Relaxed structures from a DFT study of the aqueous cleavage of the Si-O bond of Si(OH)3-OB(OH)2 (a cluster model of borosilicate glass) by water (helped by H3PO4); 3 further explicit waters

They can include metastable forms and fragments. Learned potentials proposed many of the starting structures.

The reactants' complex (1 B, 16 H, 14 O, 1 P and 1 Si atoms, singlet), relaxed in B3LYP-D4 in a continuum of water:
33
pbc="F F F"
O -0.517 1.663 -1.491
B -0.439 1.56 -0.124
O -1.569 1.684 0.628
O 0.793 1.389 0.459
Si 2.172 0.576 0.702
O 3.423 1.612 0.865
O 2.41 -0.488 -0.531
O 2.151 -0.244 2.102
O -1.285 1.115 3.307
O -0.866 -1.482 -0.107
P -0.269 -2.728 -0.864
O 1.231 -2.871 -0.383
O -0.278 -2.285 -2.372
O -0.989 -4.005 -0.679
O -2.983 1.787 -2.567
O 1.056 -0.063 -2.798
O -0.337 -1.278 2.444
H -1.443 1.734 -1.843
H -1.428 1.547 1.592
H -0.769 -0.486 2.852
H 2.052 -0.267 -1.432
H 1.755 -2.016 -0.399
H -0.609 1.602 3.806
H -3.557 2.449 -2.148
H 3.705 2.135 0.1
H 1.31 -0.72 2.316
H 1.385 0.195 -3.673
H -3.448 0.945 -2.433
H -2.098 1.197 3.83
H 0.226 -1.439 -2.593
H 0.469 0.668 -2.47
H -0.542 -2.035 3.014
H -0.713 -1.452 0.891

The products' complex (1 B, 16 H, 14 O, 1 P and 1 Si atoms, singlet), relaxed in B3LYP-D4 in a continuum of water:
33
pbc="F F F"
O 0.465 1.892 -2.829
B 1.112 0.669 -2.751
O 2.388 0.565 -3.233
O 0.473 -0.392 -2.185
Si 1.165 -2.086 1.044
O 1.769 -2.01 -0.462
O 2.091 -3.139 1.885
O 1.203 -0.649 1.797
O -0.055 2.623 -0.3
O -2.039 -0.092 -1.561
P -2.599 0.151 -0.195
O -2.7 -1.183 0.664
O -1.907 1.219 0.636
O -4.14 0.529 -0.39
O 2.086 1.635 0.634
O -0.426 -2.548 1.05
O -0.823 0.461 2.994
H 0.984 2.574 -3.283
H 2.759 -0.326 -3.148
H 1.302 -1.44 -1.125
H 2.426 -3.933 1.441
H 0.41 -0.293 2.31
H 0.026 2.434 -1.276
H 0.82 2.255 0.12
H -0.484 -0.237 -1.917
H -1.831 -1.644 0.829
H -0.846 2.042 0.069
H 1.833 0.783 1.073
H 2.51 2.17 1.323
H -0.646 -3.44 0.738
H -4.593 0.812 0.423
H -1.31 0.758 2.183
H -1.422 -0.159 3.438

An intermediate (1 B, 16 H, 14 O, 1 P and 1 Si atoms, singlet), relaxed in B3LYP-D4 in a continuum of water:
33
pbc="F F F"
O -2.453 2.771 -0.173
B -1.485 2.072 -0.839
O -1.469 2.082 -2.219
O -0.502 1.357 -0.206
Si -0.268 0.797 1.422
O -0.91 -0.699 1.047
O 1.385 0.98 1.381
O -1.227 1.966 2.098
O -1.011 0.292 -4.352
O 1.793 -2.402 -1.499
P 0.758 -1.46 -1.993
O 1.165 0.041 -1.73
O 0.535 -1.619 -3.534
O -0.676 -1.657 -1.37
O 0.007 0.082 3.234
O 1.129 -2.233 3.152
O 2.692 -1.58 1.051
H -2.305 2.696 0.793
H -2.155 2.654 -2.595
H -0.792 -1.341 -0.419
H 1.716 1.469 0.612
H -1.46 1.9 3.035
H -1.899 -0.02 -4.589
H -1.145 0.878 -3.573
H -0.986 -1.383 1.728
H 0.498 0.606 -1.232
H -0.086 -0.904 -3.916
H 0.487 -0.823 3.287
H 0.476 0.677 3.843
H 1.758 -2.128 2.388
H 1.673 -2.485 3.914
H 2.35 -0.663 1.082
H 2.405 -1.922 0.174

An intermediate (1 B, 16 H, 14 O, 1 P and 1 Si atoms, singlet), relaxed in B3LYP-D4 in a continuum of water:
33
pbc="F F F"
O -2.437 2.764 -0.153
B -1.473 2.048 -0.811
O -1.526 1.958 -2.192
O -0.442 1.42 -0.172
Si -0.251 0.829 1.526
O -1.089 -0.563 1.031
O 1.435 0.909 1.325
O -1.083 2.175 2.084
O -0.924 0.159 -4.326
O 1.767 -2.285 -1.216
P 0.738 -1.407 -1.851
O 1.1 0.112 -1.716
O 0.614 -1.715 -3.38
O -0.712 -1.6 -1.282
O -0.048 0.101 3.109
O 1.102 -2.354 2.986
O 2.553 -1.461 1.102
H -2.221 2.766 0.806
H -2.247 2.483 -2.57
H -0.888 -1.216 -0.352
H 1.731 1.439 0.569
H -1.298 2.158 3.028
H -1.798 -0.154 -4.606
H -1.099 0.75 -3.559
H -1.198 -1.234 1.722
H 0.466 0.681 -1.144
H 0.004 -1.04 -3.839
H 0.653 -1.481 3.158
H 0.496 0.616 3.722
H 2.027 -1.946 1.853
H 1.583 -2.574 3.799
H 2.209 -0.507 1.154
H 2.257 -1.832 0.192
